Relaxed surfaces of In3GeO6 (Cmc21)

Miller indices refer to the conventional cell with roughly a = 8.8 Å, b = 10.8 Å, c = 5.7 Å. A slab's termination, or an adsorbate's site, needn't be the most stable one. Unless it was free, the lattice is the bulk crystal's, which may come from another functional.

A (120) slab with Ge3In beyond the crystal's formula (Ge12In28O54), relaxed in r2SCAN:
94
Lattice="5.5959 0 0 0 20.3686 0 0 0 28.7175" pbc="T T F"
In 1.178 20.317 8.018
Ge 4.662 15.242 8.175
In 2.112 16.439 8.238
O 5.563 16.819 8.578
O 2.465 18.564 8.863
O 1.602 1.377 9.741
Ge 0.658 2.999 9.715
In 0.064 12.723 9.847
O 4.53 14.852 10.092
O 1.784 15.638 10.256
Ge 2.889 18.732 10.526
In 4.91 6.307 10.656
In 0.038 16.663 10.725
O 0.608 10.31 10.782
O 3.965 20.092 10.834
O 4.949 2.722 11.035
O 2.081 3.61 11.06
In 3.058 1.642 11.261
O 3.558 9.15 11.398
In 2.873 14.358 11.393
O 3.769 17.475 11.422
O 1.32 18.612 11.417
In 2.436 11.07 11.469
O 4.022 12.473 11.489
O 1.26 12.896 11.838
Ge 5.237 9.41 11.916
O 3.035 6.249 12.148
O 0.397 7.841 12.222
Ge 2.282 4.7 12.427
In 5.493 19.889 12.47
O 1.407 1.138 12.741
O 0.699 16.377 12.76
O 0.553 4.872 12.921
O 4.193 1.126 13.116
In 5.488 2.765 13.081
In 2.42 8.111 13.062
In 5.28 12.453 13.299
O 3.612 15.3 13.251
In 2.479 17.474 13.329
O 2.15 10.255 13.404
O 5.028 10.352 13.43
O 3.273 3.802 13.58
O 3.976 18.94 13.833
Ge 5.242 15.62 13.909
O 1.153 19.087 14.186
In 2.633 0.262 14.287
O 3.234 12.73 14.32
In 5.431 6.225 14.43
O 0.436 14.125 14.398
O 3.951 7.768 14.531
Ge 2.444 11.235 14.808
O 1.178 7.915 14.884
O 0.475 2.685 15.138
O 2.23 16.503 15.287
O 4.948 16.6 15.314
In 5.277 9.381 15.388
In 2.483 14.402 15.419
O 0.814 11.555 15.466
In 2.691 3.722 15.637
O 1.395 5.36 15.602
In 5.218 18.744 15.655
O 3.351 1.614 15.797
O 4.205 5.349 15.977
O 3.497 10.478 15.957
In 2.695 6.966 16.247
Ge 5.08 1.786 16.29
O 3.195 19.014 16.496
O 0.237 0.237 16.57
Ge 2.439 17.445 16.801
O 4.058 13.959 16.88
O 1.224 14.382 17.229
In 5.234 15.785 17.249
O 4.118 8.243 17.3
O 0.971 9.38 17.296
In 0.075 12.497 17.324
O 0.76 17.705 17.319
In 0.26 4.845 17.456
O 4.879 2.877 17.657
O 2.151 3.764 17.682
O 1.167 6.764 17.883
O 3.406 16.545 17.935
In 2.836 10.192 17.992
In 2.112 0.179 18.062
Ge 0.091 8.123 18.191
O 4.582 11.217 18.461
O 1.733 12.003 18.626
In 2.862 14.132 18.871
Ge 3.456 3.488 19.003
O 4.4 5.11 18.976
O 5.263 8.291 19.855
O 2.765 10.036 20.14
In 4.91 10.416 20.479
Ge 1.864 11.613 20.542
In 3.976 6.538 20.699

A (120) slab with Ge4In4O4 beyond the crystal's formula (Ge12In28O52), relaxed in r2SCAN:
92
Lattice="5.5959 0 0 0 20.3686 0 0 0 28.7175" pbc="T T F"
Ge 4.693 15.35 8.222
In 2.146 16.469 8.394
O -0.001 16.919 8.641
In 0.259 20.197 8.75
O 1.43 1.482 9.732
Ge 0.601 3.151 9.738
In 0.154 12.803 9.862
O 4.508 14.971 10.108
O 1.682 15.525 10.301
Ge 2.861 18.598 10.276
In 4.938 6.345 10.637
O 0.69 10.383 10.732
O 3.898 20.069 10.707
In 0.024 16.755 10.798
O 4.849 2.813 10.997
O 2.034 3.615 11.105
O 1.12 18.729 11.091
In 2.978 1.609 11.181
O 3.642 9.171 11.36
In 2.919 14.384 11.437
In 2.53 11.087 11.461
O 4.101 12.518 11.494
O 3.696 17.545 11.552
Ge 5.331 9.445 11.846
O 1.348 12.893 11.87
O 0.5 7.888 12.126
O 3.088 6.229 12.172
In 5.449 19.864 12.43
Ge 2.293 4.698 12.465
O 1.343 1.134 12.698
O 0.769 16.48 12.795
O 4.134 1.132 12.998
In 5.435 2.772 13.03
O 0.565 4.88 12.96
In 2.502 8.099 13.041
In 5.373 12.466 13.306
O 3.712 15.277 13.298
O 2.231 10.241 13.383
O 5.113 10.36 13.382
In 2.598 17.497 13.424
O 3.273 3.814 13.634
Ge 5.346 15.646 13.926
O 4.047 19.016 13.919
O 1.224 19.077 14.141
In 2.617 0.317 14.231
O 3.36 12.7 14.341
O 0.562 14.156 14.377
In 5.415 6.17 14.486
O 4.022 7.778 14.576
O 1.249 7.839 14.799
Ge 2.548 11.209 14.791
O 0.475 2.673 15.083
In 5.396 9.358 15.294
O 2.315 16.495 15.336
O 5.029 16.614 15.334
O 0.914 11.578 15.42
In 2.575 14.389 15.411
In 2.637 3.715 15.687
O 1.336 5.355 15.719
In 5.3 18.757 15.676
O 3.363 1.607 15.758
O 3.567 10.375 15.922
O 4.141 5.352 16.019
Ge 5.09 1.788 16.253
In 2.651 6.991 16.288
O 0.29 0.258 16.545
O 3.298 18.967 16.591
O 4.146 13.962 16.847
Ge 2.533 17.411 16.871
O 0.898 9.31 17.165
O 1.303 14.337 17.223
In 0.121 12.471 17.281
In 5.328 15.768 17.256
O 0.844 17.684 17.358
In 0.18 4.878 17.537
O 4.832 2.871 17.613
O 3.918 8.126 17.626
O 2.051 3.673 17.721
In 2.822 10.1 17.919
O 1.1 6.787 18.01
O 3.488 16.472 17.986
In 2.14 0.141 18.081
Ge 0.063 8.257 18.441
O 4.48 11.33 18.416
O 1.71 11.884 18.61
In 2.952 14.052 18.855
Ge 3.399 3.335 18.98
O 4.228 5.005 18.985
In 3.057 6.658 19.968
O 2.797 9.936 20.076
In 4.944 10.387 20.324
Ge 1.895 11.505 20.496

A (120) slab with Ge5In5O4 beyond the crystal's formula (Ge14In32O58), relaxed in r2SCAN:
104
Lattice="5.5959 0 0 0 20.3686 0 0 0 28.7175" pbc="T T F"
Ge 0.773 17.789 7.631
Ge 2.418 12.63 7.787
In 5.195 10.658 8.209
O 0.728 12.616 8.548
In 3.202 15.61 8.561
O 5.163 17.031 8.736
O 2.308 17.721 8.907
In 0.027 20.271 8.878
O 3.347 11.746 9.138
In 1.885 8.167 9.384
O 1.117 1.563 9.703
Ge 0.411 3.272 9.722
O 3.553 20.226 10.028
In 0.111 13.542 10.273
Ge 2.691 18.708 10.333
In 4.723 6.14 10.365
O 0.791 10.271 10.396
O 4.306 15.121 10.46
O 1.483 15.225 10.471
In 0.031 16.794 10.774
O 0.968 18.897 10.933
O 4.668 2.984 10.987
O 1.934 3.637 10.99
In 2.83 1.641 11.056
O 3.734 9.114 11.078
In 2.711 11.179 11.099
Ge 5.432 9.392 11.602
O 3.647 17.841 11.558
O 0.765 7.893 11.66
O 4.247 12.664 11.669
O 1.443 12.761 11.829
In 2.866 14.39 11.82
O 3.091 6.159 11.993
Ge 2.283 4.65 12.396
In 5.569 19.8 12.647
O 4.101 0.999 12.731
O 1.323 1.197 12.697
In 2.61 8.106 12.875
O 0.704 16.758 12.877
In 5.322 2.749 13.015
O 0.59 4.81 12.978
O 2.459 10.282 13.122
O 5.275 10.216 13.151
In 5.515 12.371 13.35
O 3.724 15.438 13.528
O 3.233 3.772 13.606
In 2.675 17.572 13.589
Ge 5.453 15.753 14.059
O 4.127 19.071 14.147
In 2.683 0.432 14.208
O 0.763 14.239 14.201
O 1.317 19.172 14.295
O 4.115 7.683 14.422
In 5.481 6.054 14.51
O 3.561 12.616 14.517
O 1.329 7.784 14.571
Ge 2.655 11.102 14.659
O 0.436 2.715 15.112
In 5.473 9.283 15.129
O 0.926 11.418 15.189
In 2.717 14.484 15.367
O 2.477 16.639 15.567
O 5.257 16.573 15.595
O 3.388 1.676 15.74
In 2.524 3.737 15.703
O 3.502 10.097 15.84
In 5.408 18.749 15.843
O 4.121 5.289 16.02
O 1.303 5.487 15.987
In 2.771 7.055 16.07
Ge 5.081 1.836 16.322
O 0.293 0.327 16.724
In 0.068 12.465 16.897
O 4.241 14.094 16.888
O 1.449 14.191 17.048
Ge 2.634 17.463 17.116
O 3.563 18.962 17.058
O 0.849 9.014 17.16
In 5.509 15.676 17.618
O 0.936 17.741 17.639
O 4.732 2.85 17.728
O 1.87 3.502 17.73
In 0.032 4.846 17.661
O 3.766 7.958 17.785
In 2.829 10.061 17.943
O 4.281 11.63 18.247
O 1.509 11.734 18.258
O 3.589 16.584 18.321
In 1.925 0.346 18.352
Ge 5.489 8.148 18.384
In 2.909 13.313 18.444
O 0.755 6.629 18.69
Ge 3.209 3.214 18.995
O 3.915 4.923 19.014
In 4.683 18.688 19.333
O 0.549 15.11 19.579
In 2.825 6.584 19.84
O 5.106 9.134 19.81
O 2.365 9.824 19.982
In 0.404 11.246 20.156
O 3.526 14.24 20.17
In 2.397 16.197 20.509
Ge 5.216 14.225 20.93
Ge 3.571 9.066 21.086

A (120) slab with Ge4In2 beyond the crystal's formula (Ge14In32O60), relaxed in r2SCAN:
106
Lattice="5.5959 0 0 0 20.3686 0 0 0 30.9882" pbc="T T F"
Ge 1.381 17.728 8.109
In 0.499 20.181 9.14
O 0.196 17.104 9.224
O 1.591 1.616 9.717
Ge 0.753 3.272 9.792
In 5.423 12.557 9.87
Ge 3.021 18.609 10.23
In 4.842 6.383 10.494
O 0.501 10.351 10.608
O 4.25 20.054 10.612
In 5.196 15.87 10.773
O 4.919 2.823 10.937
O 1.517 19.322 11.033
In 3.103 1.529 11.193
O 3.459 9.095 11.27
In 2.533 14.316 11.281
O 2.038 3.534 11.368
In 2.335 10.976 11.483
O 3.876 12.389 11.55
O 3.601 17.451 11.498
Ge 5.15 9.391 11.728
O 1.132 12.687 11.944
O 3.01 6.247 12.02
O 0.389 7.871 11.962
In 0.013 19.813 12.441
Ge 2.316 4.764 12.593
O 1.507 1.155 12.766
In 0.073 2.737 12.909
O 0.691 16.484 12.861
O 4.293 1.138 12.99
In 2.34 8.005 12.978
O 0.599 4.888 13.135
O 4.962 10.235 13.292
In 5.168 12.405 13.313
O 2.146 10.117 13.416
In 2.601 17.422 13.367
O 3.667 15.318 13.577
O 3.327 4.149 13.901
O 4.144 18.951 13.867
Ge 5.341 15.687 14.1
O 1.306 19.064 14.091
In 2.772 0.238 14.206
O 0.489 14.11 14.468
O 3.836 7.586 14.615
O 3.324 12.581 14.608
In 5.201 5.893 14.715
O 1.053 7.605 14.684
Ge 2.392 11.097 14.842
O 0.516 2.862 15.025
In 5.21 9.205 15.147
O 0.672 11.405 15.262
In 2.593 14.551 15.362
O 2.353 16.696 15.426
O 5.151 16.645 15.562
In 5.391 18.79 15.626
O 3.47 1.568 15.726
In 2.412 3.769 15.841
O 3.314 10.111 15.963
Ge 5.19 1.876 16.146
O 3.851 5.368 16.305
In 2.403 7.08 16.273
O 0.526 0.392 16.38
O 1.038 5.387 16.373
O 3.287 19.231 16.52
In 5.57 12.735 16.783
O 4.104 14.277 16.897
Ge 2.543 17.655 16.888
O 0.529 8.824 17.087
O 1.346 14.39 17.121
O 0.869 18.024 17.411
O 4.943 2.856 17.572
In 5.399 15.92 17.621
In 2.37 0.568 17.676
O 2.165 2.738 17.696
O 3.397 8.085 17.853
In 5.138 4.968 18.011
O 1.495 11.835 17.998
In 2.871 10.236 18.08
O 3.489 16.857 18.127
O 4.305 11.818 18.222
Ge 5.114 8.209 18.395
In 2.811 13.529 18.547
O 3.93 0.286 19.044
O 3.187 5.102 19.027
O 0.212 6.726 18.969
Ge 2.352 3.582 19.26
O 1.078 0.584 19.439
In 5.133 1.997 19.505
O 0.803 15.89 19.49
O 4.836 9.439 19.62
O 0.662 3.878 19.719
In 5.331 19.026 19.707
In 0.305 11.444 19.796
O 4.314 14.019 19.955
O 2.121 10.15 20.051
In 2.398 17.471 20.216
O 3.299 2.622 20.381
O 1.452 13.288 20.376
In 2.044 6.59 20.494
Ge 0.223 14.732 20.758
In 2.625 0.417 21.118
Ge 3.551 9.701 21.196
O 4.389 11.357 21.271
In 3.297 13.161 21.848
O 2.994 16.237 21.765
Ge 4.179 15.614 22.88

A (120) slab with GeIn3 beyond the crystal's formula (Ge10In30O54), relaxed in r2SCAN:
94
Lattice="5.5959 0 0 0 20.3686 0 0 0 25.0085" pbc="T T F"
In 0.025 18.829 6.83
Ge 2.56 5 7.204
O 0.719 16.695 7.629
In 5.386 2.967 7.657
O 0.873 4.979 7.945
In 2.914 8.016 7.854
In 2.735 0.417 8.241
In 5.501 12.214 8.334
O 3.645 15.499 8.336
O 1.79 9.951 8.421
O 4.453 10.248 8.432
In 2.539 17.391 8.534
O 4.087 18.813 8.496
O 3.533 4.355 8.646
Ge 5.344 15.763 8.748
O 1.297 19.111 8.819
O 0.61 14.239 9.005
O 3.352 12.573 9.144
Ge 2.992 10.841 9.34
In 0.084 5.893 9.61
O 1.528 7.541 9.631
O 4.392 7.616 9.644
In 0.208 9.285 9.832
O 0.766 2.889 9.874
In 2.559 14.362 10.004
O 0.68 11.458 10.203
O 5.212 16.682 10.286
In 5.381 18.891 10.266
O 3.799 1.609 10.483
In 2.714 3.694 10.488
O 2.366 16.544 10.47
O 3.414 10.244 10.941
Ge 5.482 1.912 11.02
O 4.286 5.216 11.114
In 2.927 6.915 11.059
O 0.696 0.354 11.18
O 1.471 5.321 11.26
O 3.462 19.098 11.401
O 4.04 14.102 11.615
In 5.438 12.43 11.775
O 1.245 14.136 11.757
Ge 2.584 17.619 11.827
O 0.753 9.144 11.975
In 2.742 0.654 12.202
In 5.351 15.726 12.178
O 0.88 18.019 12.234
O 2.497 2.809 12.456
O 5.295 2.768 12.552
In 5.54 4.923 12.807
O 3.678 7.927 12.774
In 2.553 10.22 12.83
O 3.551 16.802 13.033
Ge 5.382 8.327 13.181
In 2.64 13.516 13.233
O 4.043 11.81 13.251
O 1.242 11.844 13.393
O 0.664 6.848 13.608
O 4.269 0.256 13.748
O 3.494 5.223 13.828
O 1.488 0.362 13.895
In 0.129 19.031 13.949
Ge 2.684 3.666 13.989
O 0.616 15.702 14.067
In 5.512 1.884 14.52
O 1.001 3.969 14.526
O 5.164 9.402 14.538
In 2.583 7.055 14.742
O 2.414 9.264 14.723
O 3.478 14.488 14.806
In 5.357 11.584 15.004
O 3.564 2.688 15.134
In 3.006 16.661 15.177
O 1.594 18.33 15.365
O 4.326 18.405 15.377
In 2.882 20.053 15.399
Ge 0.194 15.105 15.669
O 0.554 13.373 15.865
O 3.408 11.707 16.004
O 4.095 6.835 16.19
Ge 2.546 10.183 16.26
O 0.735 1.222 16.363
O 1.289 7.133 16.513
In 5.337 8.555 16.474
O 1.655 15.698 16.577
O 4.588 15.995 16.587
O 0.847 10.447 16.673
In 2.703 13.732 16.675
In 5.533 5.161 16.768
O 3.671 0.598 17.064
In 0.116 17.93 17.155
In 2.588 2.611 17.351
O 3.517 9.251 17.38
Ge 5.358 0.577 17.804
In 2.823 7.117 18.179

A (120) slab with GeIn3O4 beyond the crystal's formula (Ge10In30O58), relaxed in r2SCAN:
98
Lattice="5.5959 0 0 0 20.3686 0 0 0 25.0719" pbc="T T F"
In 5.562 19.431 6.994
Ge 2.462 3.761 7.105
In 2.984 8.225 7.495
O 4.564 0.978 7.642
O 1.781 2.052 7.553
O 0.88 4.58 7.927
O 0.716 16.848 7.851
In 5.418 2.75 8.088
O 1.739 10.181 8.323
O 4.451 10.339 8.376
In 5.564 12.271 8.373
O 3.646 15.602 8.489
In 2.82 0.492 8.603
O 3.582 3.809 8.621
In 2.51 17.51 8.662
O 4.05 18.921 8.695
Ge 5.348 15.854 8.899
O 1.322 19.395 8.98
O 0.603 14.312 9.139
Ge 3.004 10.895 9.309
O 3.392 12.629 9.311
In 0.194 5.933 9.375
O 1.612 7.572 9.36
O 4.494 7.605 9.439
In 0.248 9.309 9.704
O 0.675 2.744 10.06
In 2.556 14.447 10.109
O 0.637 11.475 10.246
In 5.369 18.912 10.437
In 2.662 3.684 10.502
O 5.2 16.754 10.463
O 3.683 1.458 10.594
O 2.345 16.636 10.607
In 2.984 6.997 10.82
O 3.33 10.069 10.828
O 4.271 5.212 10.887
O 1.461 5.363 11.097
Ge 5.356 1.81 11.197
O 0.599 0.304 11.472
O 3.41 19.14 11.565
O 4.013 14.172 11.722
In 5.412 12.506 11.773
O 0.751 9.066 11.851
O 1.217 14.194 11.889
Ge 2.559 17.649 12.007
In 5.316 15.766 12.347
O 2.298 2.788 12.439
O 0.87 18.063 12.439
In 2.662 0.596 12.451
O 5.096 2.789 12.633
In 5.46 4.981 12.62
O 3.668 7.883 12.633
In 2.518 10.18 12.725
Ge 5.357 8.297 13.065
O 4.015 11.752 13.183
O 3.549 16.88 13.221
In 2.614 13.44 13.299
O 1.215 11.774 13.35
O 0.612 6.806 13.507
O 3.396 5.273 13.6
Ge 2.558 3.767 13.875
O 4.259 0.214 13.975
O 1.473 0.366 14.185
O 0.532 15.877 14.244
In 0.186 18.949 14.252
O 0.886 4.119 14.478
O 5.143 9.31 14.465
In 5.459 1.893 14.57
In 2.571 7.034 14.635
O 2.402 9.192 14.609
O 3.435 14.471 14.826
O 3.473 2.834 15.012
In 5.354 11.499 14.963
In 3.046 16.637 15.368
O 1.696 18.341 15.633
O 4.41 18.374 15.712
In 2.992 20.013 15.697
O 0.594 13.317 15.761
Ge 0.206 15.051 15.763
O 3.401 11.634 15.933
O 4.12 6.551 16.092
Ge 2.55 10.092 16.173
O 1.252 7.025 16.377
In 5.308 8.436 16.41
O 0.784 1.768 16.451
In 0.022 5.085 16.469
O 0.849 10.344 16.583
In 2.766 13.675 16.699
O 1.653 15.607 16.696
O 4.536 15.765 16.748
In 2.62 2.828 16.984
O 3.678 0.997 17.145
O 3.514 9.098 17.221
O 1.766 4.6 17.43
O 4.578 3.526 17.519
In 0.186 17.721 17.577
Ge 5.26 1.817 17.967
In 2.764 6.515 18.078

A (120) slab with In4 beyond the crystal's formula (Ge10In34O60), relaxed in r2SCAN:
104
Lattice="5.5959 0 0 0 20.3686 0 0 0 27.2792" pbc="T T F"
In 0.068 18.995 6.976
In 4.331 12.306 7.296
In 2.841 8.136 7.558
O 0.77 16.867 7.748
O 3.101 10.394 8.008
In 2.745 0.632 8.376
O 3.707 15.651 8.418
In 2.586 17.558 8.637
O 4.122 18.972 8.636
Ge 5.42 15.873 8.85
In 5.586 5.766 8.923
O 1.345 19.289 8.992
O 0.667 14.402 9.2
O 1.536 8.037 9.434
O 3.301 12.673 9.396
O 4.289 7.609 9.458
Ge 2.608 11.055 9.533
O 0.801 2.706 9.946
O 0.858 11.131 10.003
In 5.488 9.167 10.069
In 2.62 14.544 10.066
O 5.206 16.828 10.382
In 5.393 18.993 10.39
O 2.361 16.673 10.56
O 3.667 1.629 10.666
In 2.464 3.662 10.731
O 3.982 5.096 10.758
In 2.756 6.962 10.778
O 3.564 10.235 10.794
Ge 5.378 1.924 11.104
O 1.254 5.451 11.106
O 0.544 0.368 11.521
In 5.578 12.48 11.517
O 4.173 14.156 11.672
O 3.515 19.157 11.668
O 1.37 14.134 11.852
O 0.769 9.042 12.039
Ge 2.62 17.666 11.966
In 5.491 15.78 12.183
O 0.916 18.012 12.442
In 2.659 0.645 12.462
In 5.278 5.064 12.492
O 5.166 2.912 12.591
O 3.67 7.971 12.573
O 2.296 2.789 12.687
In 2.674 10.057 12.748
O 4.214 11.704 13.064
O 3.557 16.727 13.121
Ge 5.332 8.241 13.203
O 1.371 11.71 13.189
In 2.811 13.348 13.219
O 3.307 5.335 13.631
O 0.509 6.729 13.648
O 4.169 0.354 14.09
Ge 2.534 3.823 14.077
In 0.014 19.085 14.06
O 1.416 0.36 14.215
O 0.759 15.706 14.158
In 5.472 2.006 14.531
O 5.094 9.275 14.592
O 0.872 4.093 14.706
O 2.368 9.152 14.688
In 2.48 7 14.788
In 5.457 11.419 14.817
O 3.714 14.421 14.838
In 2.694 16.652 15.096
O 3.567 3.022 15.241
Ge 5.417 14.767 15.313
O 4.168 18.298 15.427
O 0.717 13.275 15.611
O 1.375 18.277 15.607
O 3.341 11.696 15.758
In 2.78 19.953 15.762
O 4.052 6.613 16.173
Ge 2.58 10.14 16.175
O 0.766 1.829 16.485
In 5.554 5.102 16.501
O 1.184 6.968 16.521
In 5.262 8.402 16.549
O 0.869 10.435 16.613
O 5.159 15.76 16.719
In 2.595 13.44 16.889
O 2.408 15.604 16.897
In 2.69 2.897 17.21
In 5.418 17.889 17.214
O 3.656 0.933 17.276
O 3.599 9.358 17.334
Ge 5.406 1.009 17.746
O 4.333 4.027 17.845
O 1.491 4.455 17.821
O 0.504 19.759 17.883
O 3.465 18.031 18.079
O 4.143 13.143 18.287
In 2.788 6.298 18.357
Ge 2.622 16.56 18.429
O 1.324 13.46 18.643
In 5.384 14.875 18.642
In 5.543 11.432 18.903
O 0.909 16.782 18.861
O 0.303 1.67 19.271
O 3.568 15.566 19.532
In 0.043 3.928 19.721
In 1.533 20.126 19.984
In 2.866 13.438 20.303

A (120) slab with In2O2 beyond the crystal's formula (Ge10In32O62), relaxed in r2SCAN:
104
Lattice="5.5959 0 0 0 20.3686 0 0 0 28.2039" pbc="T T F"
In 2.971 2.783 7.158
O 3.798 4.723 7.957
In 5.588 0.124 8.389
O 3.173 7.508 8.516
O 4.4 2.074 8.998
O 1.633 2.637 8.957
Ge 2.89 5.852 8.963
In 5.519 3.84 9.244
O 0.775 17.594 9.338
O 1.144 5.655 9.433
In 5.188 13.077 9.468
In 2.924 9.118 9.728
O 1.583 10.744 10
O 3.691 16.42 10.026
In 2.796 1.354 10.144
O 4.12 10.953 10.097
In 2.558 18.34 10.097
O 4.05 19.86 10.095
Ge 5.403 16.669 10.439
O 1.349 20.184 10.403
O 3.807 5.36 10.454
O 0.597 15.172 10.896
O 3.293 13.377 11.016
In 5.576 6.646 11.146
O 1.445 8.3 11.111
Ge 2.628 11.743 11.111
O 4.326 8.395 11.241
O 0.584 3.929 11.442
In 0.015 10.146 11.447
In 2.588 15.309 11.673
In 5.396 19.824 11.807
O 0.834 12.182 11.867
O 5.176 17.685 11.934
O 3.599 2.578 12.004
O 2.353 17.543 12.086
In 2.632 4.685 12.169
Ge 5.323 2.878 12.546
O 3.255 10.797 12.513
O 0.591 1.368 12.637
In 2.773 7.888 12.694
O 4.12 6.165 12.833
O 1.318 6.232 12.854
O 3.422 20.137 12.9
In 5.557 13.449 13.244
O 4.094 15.073 13.261
Ge 2.574 18.653 13.402
O 0.755 9.78 13.522
O 1.336 15.099 13.551
In 2.599 1.561 13.783
In 5.364 16.688 13.777
O 0.875 19.102 13.771
O 2.318 3.721 14.097
O 5.116 3.675 14.107
In 5.397 5.834 14.42
O 3.673 8.662 14.433
In 2.566 11.077 14.427
O 4.133 12.665 14.653
O 3.552 17.984 14.682
Ge 5.372 9.111 14.802
O 1.296 12.691 14.943
In 2.759 14.316 14.96
O 4.116 1.164 15.35
O 0.624 7.627 15.304
O 1.322 1.231 15.371
In 5.571 19.877 15.51
O 3.389 6.028 15.566
Ge 2.525 4.517 15.658
O 0.457 16.967 15.69
In 5.43 2.711 16.035
O 5.151 10.221 16.118
O 0.801 4.817 16.2
O 2.378 10.08 16.27
O 3.632 15.583 16.337
In 2.598 7.94 16.397
In 5.386 12.455 16.531
O 3.382 3.466 16.762
In 2.813 17.618 16.757
O 1.528 19.369 16.963
In 2.778 0.75 17.058
Ge 5.426 16.022 17.092
O 4.243 19.464 17.093
O 0.495 14.387 17.188
O 3.395 12.592 17.308
O 1.009 2.035 17.75
O 4.147 7.58 17.801
Ge 2.606 11.096 17.765
In 5.594 6.042 18.06
O 1.252 7.904 18.109
In 5.356 9.424 18.107
O 1.322 16.811 18.107
O 0.893 11.344 18.178
O 4.381 17.02 18.204
In 0.126 18.646 18.476
In 2.39 14.687 18.736
O 3.942 1.741 18.771
O 3.573 10.17 18.866
In 2.721 3.556 18.96
Ge 0.092 1.544 19.241
O 4.431 4.758 19.246
O 1.602 5.322 19.206
O 0.375 20.257 19.688
In 2.79 7.271 19.815
O 1 2.673 20.247
In 0.173 4.613 21.046

A (120) slab with In2 beyond the crystal's formula (Ge10In32O60), relaxed in r2SCAN:
102
Lattice="5.5959 0 0 0 20.3686 0 0 0 26.3784" pbc="T T F"
In 2.016 15.446 7.342
In 0.332 0.684 7.428
Ge 2.829 5.773 7.767
O 3.284 7.511 7.839
O 1.591 2.418 8.091
O 4.549 2.169 8.191
O 0.949 17.497 8.248
In 5.195 12.912 8.422
In 0.105 3.8 8.627
O 1.165 5.657 8.796
In 2.913 9.149 8.913
O 3.729 16.493 8.939
O 1.596 10.809 9.084
In 2.955 1.39 9.202
O 4.137 11.02 9.194
In 2.579 18.483 9.188
O 4.113 19.893 9.24
O 3.926 5.108 9.312
Ge 5.446 16.718 9.393
O 0.753 15.232 9.639
O 1.416 20.212 9.609
O 3.203 13.512 9.761
Ge 2.619 11.882 10.137
In 5.556 6.754 10.157
O 1.431 8.445 10.365
O 4.316 8.508 10.467
In 0.03 10.232 10.576
O 0.781 3.64 10.672
In 2.611 15.321 10.734
O 0.803 12.317 10.85
O 5.255 17.632 10.915
In 5.409 19.824 10.912
In 2.701 4.627 11.058
O 2.423 17.516 11.096
O 3.727 2.445 11.171
O 3.346 11.237 11.632
Ge 5.407 2.748 11.808
O 4.191 6.111 11.762
O 1.372 6.161 11.853
In 2.794 7.765 11.85
O 0.586 1.189 12.021
O 3.477 20.02 12.205
O 4.131 15.002 12.276
In 5.556 13.352 12.405
O 1.345 15.051 12.482
Ge 2.574 18.532 12.512
O 0.697 10.131 12.685
In 5.39 16.665 12.83
O 0.85 18.868 12.92
In 2.676 1.566 12.97
O 2.403 3.737 13.087
O 5.201 3.659 13.291
In 5.474 5.83 13.408
O 3.648 8.897 13.458
In 2.593 11.099 13.549
O 3.495 17.633 13.693
Ge 5.372 9.232 13.867
O 4.143 12.713 13.897
In 2.758 14.412 13.973
O 1.333 12.763 14.102
O 0.679 7.744 14.173
O 3.384 6.207 14.357
O 4.169 1.235 14.526
In 5.592 19.999 14.528
O 1.393 1.284 14.616
Ge 2.609 4.648 14.571
O 0.548 16.527 14.746
O 0.929 4.951 15.207
In 5.499 2.769 15.321
O 5.221 10.248 15.282
In 2.611 7.94 15.466
O 2.457 10.132 15.463
O 3.601 15.447 15.529
In 5.409 12.443 15.645
O 3.579 3.755 15.706
In 2.828 17.532 15.803
O 1.518 19.257 15.912
O 4.229 19.319 16.013
In 2.758 0.642 16.222
Ge 5.417 15.882 16.242
O 0.405 14.252 16.617
O 3.551 12.532 16.739
O 4.214 7.552 16.769
Ge 2.648 11.046 16.985
O 1.128 2.288 17.067
O 1.315 7.871 17.139
In 0.157 6.006 17.176
In 5.377 9.282 17.191
O 1.339 16.745 17.184
O 4.394 16.955 17.295
O 0.931 11.271 17.439
In 0.116 18.615 17.466
O 3.963 1.739 17.583
In 2.903 3.595 17.752
In 2.397 14.852 17.957
O 3.747 10.267 18.13
O 1.751 5.227 18.187
O 4.389 4.978 18.287
O 0.486 20.253 18.54
Ge 0.032 1.623 18.611
In 3.13 6.712 18.951
In 4.814 12.318 19.036

A (110) slab with H added as an adsorbate (Ge4HIn12O24), relaxed in RPBE with the first 28 atoms held:
41
Lattice="5.7323 0 0 0 7.0334 0 0 0 26.9563" pbc="T T F"
In 2.678 6.138 5.453
O 4.009 4.389 6.323
O 0.882 1.8 6.407
O 1.354 4.939 6.823
In 2.46 3.111 6.867
O 3.811 1.006 7.427
Ge 5.537 1.469 7.766
In 5.321 5.015 7.855
O 0.551 0.084 8.675
O 5.368 2.94 8.855
O 2.467 2.838 9.063
In 2.715 0.637 9.335
O 3.564 5.623 9.268
Ge 2.693 4.279 10.066
O 0.99 4.71 10.56
In 5.66 2.666 10.975
O 4.386 0.88 11.083
O 1.553 0.958 11.2
O 3.676 3.871 11.508
In 0.128 6.374 11.618
In 2.994 0.66 12.838
O 0.81 3.163 12.948
O 4.419 6.075 13.256
O 1.52 6.153 13.373
In 2.794 4.367 13.481
O 3.856 2.323 13.897
Ge 5.559 2.755 14.39
In 5.581 6.396 15.121
O 0.678 1.442 15.306
O 5.344 4.183 15.438
O 2.533 4.116 15.659
O 3.386 6.967 15.917
In 2.583 2.001 16.424
Ge 2.61 5.565 16.775
O 0.867 5.941 17.152
In 5.311 3.98 17.597
O 4.186 2.183 17.78
O 1.287 2.77 18.181
O 3.662 5.232 18.182
H 1.974 3.227 18.704
In 5.01 0.594 19.15
